Relaxed structures: La(111) on Ta2C(0001) (anti-CdI2 structure)

The metal film is strained to fit the substrate, and the learned potential PET-MAD placed it. DFT then relaxed the substrate's upper half and the film's two nearest planes, with the rest of the film rigid.

The strained film alone (36 La atoms), relaxed in r2SCAN+rVV10:
36
Lattice="3.1028 -10.7485 0 10.8599 -2.6871 0 0 0 30.1144" pbc="T T F"
La 8.585 -10.339 15.847
La 4.964 -9.48 15.844
La 7.581 -6.79 15.828
La 12.209 -11.251 15.857
La 11.143 -7.676 15.853
La 3.925 -5.887 15.87
La 10.113 -4.079 15.86
La 6.511 -3.177 15.871
La 2.878 -2.273 15.86
La 7.018 -8.86 18.63
La 3.383 -7.969 18.644
La 5.969 -5.284 18.649
La 4.949 -1.696 18.645
La 10.643 -9.747 18.68
La 9.594 -6.171 18.677
La 2.361 -4.38 18.663
La 8.568 -2.597 18.684
La 1.319 -0.803 18.673
La 10.159 -11.852 21.725
La 6.539 -10.956 21.725
La 2.919 -10.06 21.725
La 9.125 -8.269 21.725
La 5.505 -7.373 21.725
La 1.885 -6.477 21.725
La 8.09 -4.686 21.725
La 4.47 -3.79 21.725
La 0.85 -2.895 21.725
La 10.676 -9.762 24.745
La 7.056 -8.866 24.745
La 3.436 -7.97 24.745
La 9.642 -6.179 24.745
La 6.022 -5.283 24.745
La 2.402 -4.387 24.745
La 8.607 -2.596 24.745
La 4.987 -1.7 24.745
La 1.367 -0.805 24.745

The substrate's slab alone (26 C and 52 Ta atoms), relaxed in r2SCAN+rVV10:
78
Lattice="3.1028 -10.7485 0 10.8599 -2.6871 0 0 0 30.1144" pbc="T T F"
Ta 12.413 -12.541 5.5
Ta 4.656 -9.853 5.5
Ta 7.758 -9.854 5.5
Ta 10.861 -9.854 5.5
Ta 3.104 -7.166 5.5
Ta 6.207 -7.166 5.5
Ta 9.31 -7.166 5.5
Ta 1.553 -4.479 5.5
Ta 4.656 -4.479 5.5
Ta 7.758 -4.479 5.5
Ta 10.861 -4.479 5.5
Ta 3.104 -1.792 5.5
Ta 6.207 -1.792 5.5
C 6.206 -10.749 6.71
C 9.309 -10.749 6.71
C 12.412 -10.749 6.71
C 4.655 -8.062 6.71
C 7.758 -8.062 6.71
C 10.861 -8.062 6.71
C 3.103 -5.375 6.71
C 6.206 -5.375 6.71
C 9.309 -5.375 6.71
C 1.552 -2.687 6.71
C 4.655 -2.688 6.71
C 7.758 -2.688 6.71
C 0.001 0 6.71
Ta 7.757 -11.644 7.956
Ta 10.86 -11.644 7.956
Ta 3.103 -8.957 7.956
Ta 6.206 -8.957 7.956
Ta 9.309 -8.957 7.956
Ta 12.411 -8.957 7.956
Ta 4.654 -6.27 7.956
Ta 7.757 -6.27 7.956
Ta 10.86 -6.27 7.956
Ta 3.103 -3.583 7.956
Ta 6.206 -3.583 7.956
Ta 9.309 -3.583 7.956
Ta 1.551 -0.896 7.956
Ta 12.413 -12.539 10.43
Ta 4.656 -9.852 10.43
Ta 7.759 -9.852 10.43
Ta 10.861 -9.852 10.43
Ta 3.104 -7.165 10.43
Ta 6.207 -7.165 10.43
Ta 9.31 -7.165 10.43
Ta 1.553 -4.478 10.43
Ta 4.656 -4.478 10.43
Ta 7.759 -4.478 10.43
Ta 10.861 -4.478 10.43
Ta 3.104 -1.791 10.43
Ta 6.207 -1.791 10.43
C 3.104 -10.748 11.673
C 6.207 -10.748 11.673
C 9.31 -10.748 11.673
C 12.413 -10.748 11.673
C 4.656 -8.061 11.673
C 7.758 -8.061 11.673
C 10.861 -8.061 11.673
C 3.104 -5.373 11.673
C 6.207 -5.373 11.673
C 9.31 -5.373 11.673
C 1.553 -2.686 11.673
C 4.656 -2.686 11.673
C 7.758 -2.686 11.673
Ta 7.758 -11.643 12.883
Ta 10.861 -11.643 12.883
Ta 3.104 -8.956 12.883
Ta 6.207 -8.956 12.883
Ta 9.31 -8.956 12.883
Ta 12.413 -8.956 12.883
Ta 4.656 -6.269 12.883
Ta 7.758 -6.269 12.883
Ta 10.861 -6.269 12.883
Ta 3.104 -3.582 12.883
Ta 6.207 -3.582 12.883
Ta 9.31 -3.582 12.883
Ta 1.553 -0.895 12.883

The strained film alone (36 La atoms), relaxed in r2SCAN+rVV10:
36
Lattice="3.1028 -10.7485 0 10.8599 -2.6871 0 0 0 30.1144" pbc="T T F"
La 11.352 -12.068 15.147
La 7.732 -11.172 15.147
La 4.112 -10.277 15.147
La 10.318 -8.485 15.147
La 6.698 -7.59 15.147
La 3.078 -6.694 15.147
La 9.284 -4.902 15.147
La 5.664 -4.007 15.147
La 2.044 -3.111 15.148
La 11.862 -9.975 18.047
La 8.242 -9.079 18.047
La 4.622 -8.184 18.047
La 10.827 -6.392 18.047
La 7.207 -5.497 18.047
La 3.587 -4.601 18.047
La 9.793 -2.809 18.047
La 6.173 -1.914 18.047
La 2.553 -1.018 18.047
La 9.801 -10.568 21.126
La 6.181 -9.672 21.126
La 2.561 -8.776 21.126
La 8.767 -6.985 21.126
La 5.147 -6.089 21.126
La 1.527 -5.194 21.126
La 7.733 -3.402 21.126
La 4.113 -2.507 21.126
La 0.493 -1.611 21.126
La 11.352 -12.061 24.146
La 7.732 -11.165 24.146
La 4.112 -10.269 24.146
La 10.318 -8.478 24.146
La 6.698 -7.582 24.146
La 3.078 -6.687 24.146
La 9.284 -4.895 24.146
La 5.664 -3.999 24.146
La 2.044 -3.104 24.146
